Relaxed structures from a DFT study of Re on Mo's site in free-standing monolayer MoS2 (2H) under 4% biaxial tension

They can include metastable forms and reference structures, such as a clean host or a free molecule. Learned potentials proposed many of the starting structures, and made any amorphous part.

A slab (Mo35ReS72, charge +1), relaxed in rev-vdW-DF2:
108
Lattice="19.7809 0 0 -9.8905 17.1308 0 0 0 19" pbc="T T F"
S 0 1.877 7.98
S 3.302 1.907 7.968
S 6.596 1.907 7.968
S 9.891 1.906 7.968
S 13.185 1.907 7.968
S 16.478 1.907 7.967
S -1.649 4.75 7.971
S 1.648 4.75 7.971
S 4.948 4.76 7.968
S 8.243 4.76 7.969
S 11.537 4.76 7.968
S 14.832 4.759 7.968
S -3.299 7.61 7.971
S 0 7.609 7.971
S 3.299 7.61 7.971
S 6.595 7.613 7.969
S 9.89 7.612 7.969
S 13.185 7.613 7.969
S -4.95 10.469 7.97
S -1.65 10.467 7.971
S 1.651 10.468 7.971
S 4.95 10.469 7.971
S 8.243 10.466 7.969
S 11.538 10.465 7.969
S -6.601 13.328 7.971
S -3.301 13.326 7.97
S 0 13.326 7.97
S 3.302 13.327 7.97
S 6.602 13.329 7.971
S 9.891 13.317 7.967
S -8.265 16.192 7.981
S -4.953 16.184 7.97
S -1.651 16.183 7.97
S 1.651 16.183 7.97
S 4.953 16.184 7.97
S 8.265 16.193 7.981
Re 0 0.001 9.5
Mo 3.29 0.007 9.499
Mo 6.589 0.005 9.499
Mo 9.891 0.004 9.498
Mo 13.193 0.005 9.498
Mo 16.492 0.007 9.5
Mo 1.65 2.846 9.5
Mo 18.131 2.844 9.499
Mo 4.949 2.858 9.499
Mo 8.243 2.857 9.498
Mo 11.538 2.857 9.498
Mo 14.832 2.858 9.499
Mo 0 5.702 9.5
Mo 3.298 5.703 9.5
Mo 6.595 5.71 9.499
Mo 9.89 5.71 9.499
Mo 13.185 5.71 9.499
Mo 16.482 5.704 9.499
Mo -1.65 8.561 9.499
Mo 1.649 8.562 9.499
Mo 4.948 8.564 9.499
Mo 8.243 8.564 9.499
Mo 11.537 8.563 9.499
Mo 14.832 8.564 9.499
Mo -3.301 11.421 9.499
Mo 0 11.421 9.498
Mo 3.301 11.422 9.499
Mo 6.6 11.423 9.499
Mo 9.89 11.417 9.5
Mo 13.181 11.422 9.499
Mo -4.952 14.28 9.499
Mo -1.651 14.279 9.498
Mo 1.651 14.279 9.498
Mo 4.953 14.281 9.499
Mo 8.253 14.279 9.5
Mo 11.529 14.278 9.5
S 0 1.877 11.019
S 3.303 1.907 11.031
S 6.596 1.906 11.029
S 9.891 1.905 11.028
S 13.185 1.906 11.029
S 16.478 1.907 11.032
S -1.649 4.75 11.028
S 1.648 4.75 11.029
S 4.949 4.759 11.03
S 8.243 4.759 11.029
S 11.537 4.759 11.029
S 14.832 4.76 11.03
S -3.299 7.61 11.028
S 0 7.609 11.028
S 3.299 7.61 11.027
S 6.595 7.613 11.029
S 9.89 7.612 11.029
S 13.185 7.613 11.029
S -4.949 10.469 11.028
S -1.65 10.468 11.027
S 1.65 10.468 11.027
S 4.949 10.47 11.028
S 8.243 10.465 11.03
S 11.538 10.465 11.03
S -6.6 13.328 11.028
S -3.3 13.326 11.027
S 0 13.326 11.026
S 3.301 13.327 11.027
S 6.601 13.329 11.028
S 9.891 13.317 11.033
S -8.264 16.192 11.018
S -4.952 16.184 11.028
S -1.65 16.183 11.026
S 1.651 16.183 11.026
S 4.953 16.184 11.028
S 8.265 16.193 11.019

A slab (Mo35ReS72, net moment 1 μB), relaxed in rev-vdW-DF2:
108
Lattice="19.7809 0 0 -9.8905 17.1308 0 0 0 19" pbc="T T F"
S 0 1.882 7.99
S 3.305 1.908 7.969
S 6.598 1.904 7.972
S 9.891 1.905 7.971
S 13.183 1.904 7.973
S 16.476 1.908 7.97
S -1.65 4.755 7.973
S 1.65 4.756 7.973
S 4.948 4.762 7.972
S 8.243 4.759 7.971
S 11.538 4.759 7.971
S 14.833 4.762 7.972
S -3.297 7.613 7.972
S 0 7.612 7.973
S 3.297 7.613 7.972
S 6.595 7.613 7.972
S 9.89 7.613 7.971
S 13.186 7.613 7.972
S -4.946 10.468 7.972
S -1.649 10.468 7.972
S 1.649 10.469 7.972
S 4.946 10.469 7.972
S 8.241 10.465 7.973
S 11.54 10.464 7.973
S -6.597 13.323 7.974
S -3.298 13.324 7.974
S 0 13.325 7.972
S 3.299 13.325 7.974
S 6.598 13.324 7.974
S 9.891 13.314 7.97
S -8.261 16.189 7.991
S -4.948 16.182 7.973
S -1.649 16.18 7.971
S 1.649 16.18 7.972
S 4.948 16.182 7.974
S 8.26 16.189 7.992
Re 0 0 9.5
Mo 3.302 0.011 9.499
Mo 6.595 0.001 9.499
Mo 9.89 0.001 9.499
Mo 13.187 0.001 9.5
Mo 16.479 0.01 9.501
Mo 1.66 2.854 9.499
Mo 4.951 2.858 9.499
Mo 8.244 2.857 9.499
Mo 11.537 2.857 9.499
Mo 14.831 2.858 9.5
Mo 18.122 2.853 9.499
Mo -3.298 5.711 9.499
Mo 0 5.706 9.499
Mo 3.298 5.711 9.499
Mo 6.596 5.71 9.499
Mo 9.89 5.71 9.499
Mo 13.185 5.711 9.499
Mo -4.946 8.565 9.499
Mo -1.65 8.565 9.499
Mo 1.649 8.565 9.499
Mo 4.946 8.565 9.499
Mo 8.243 8.563 9.499
Mo 11.538 8.563 9.499
Mo -6.594 11.418 9.5
Mo -3.298 11.419 9.499
Mo 0 11.421 9.499
Mo 3.298 11.42 9.499
Mo 6.594 11.419 9.5
Mo 9.89 11.414 9.5
Mo -4.949 14.278 9.5
Mo -1.649 14.277 9.499
Mo 1.648 14.277 9.499
Mo 4.949 14.278 9.5
Mo 8.249 14.266 9.501
Mo 11.532 14.265 9.5
S 0.001 1.883 11.009
S 3.306 1.909 11.029
S 6.598 1.905 11.025
S 9.89 1.905 11.026
S 13.183 1.905 11.026
S 16.476 1.909 11.03
S -1.65 4.756 11.026
S 1.65 4.756 11.025
S 4.948 4.762 11.026
S 8.243 4.759 11.027
S 11.538 4.759 11.027
S 14.833 4.763 11.026
S -3.297 7.613 11.026
S 0 7.612 11.024
S 3.297 7.613 11.026
S 6.595 7.612 11.026
S 9.89 7.612 11.027
S 13.186 7.613 11.026
S -4.945 10.468 11.027
S -1.649 10.468 11.026
S 1.649 10.468 11.026
S 4.946 10.468 11.027
S 8.241 10.464 11.027
S 11.541 10.464 11.027
S -6.596 13.323 11.026
S -3.298 13.324 11.025
S 0 13.325 11.026
S 3.298 13.325 11.025
S 6.597 13.324 11.027
S 9.891 13.314 11.031
S -8.26 16.189 11.009
S -4.947 16.182 11.026
S -1.649 16.18 11.026
S 1.648 16.18 11.027
S 4.947 16.182 11.027
S 8.261 16.189 11.01
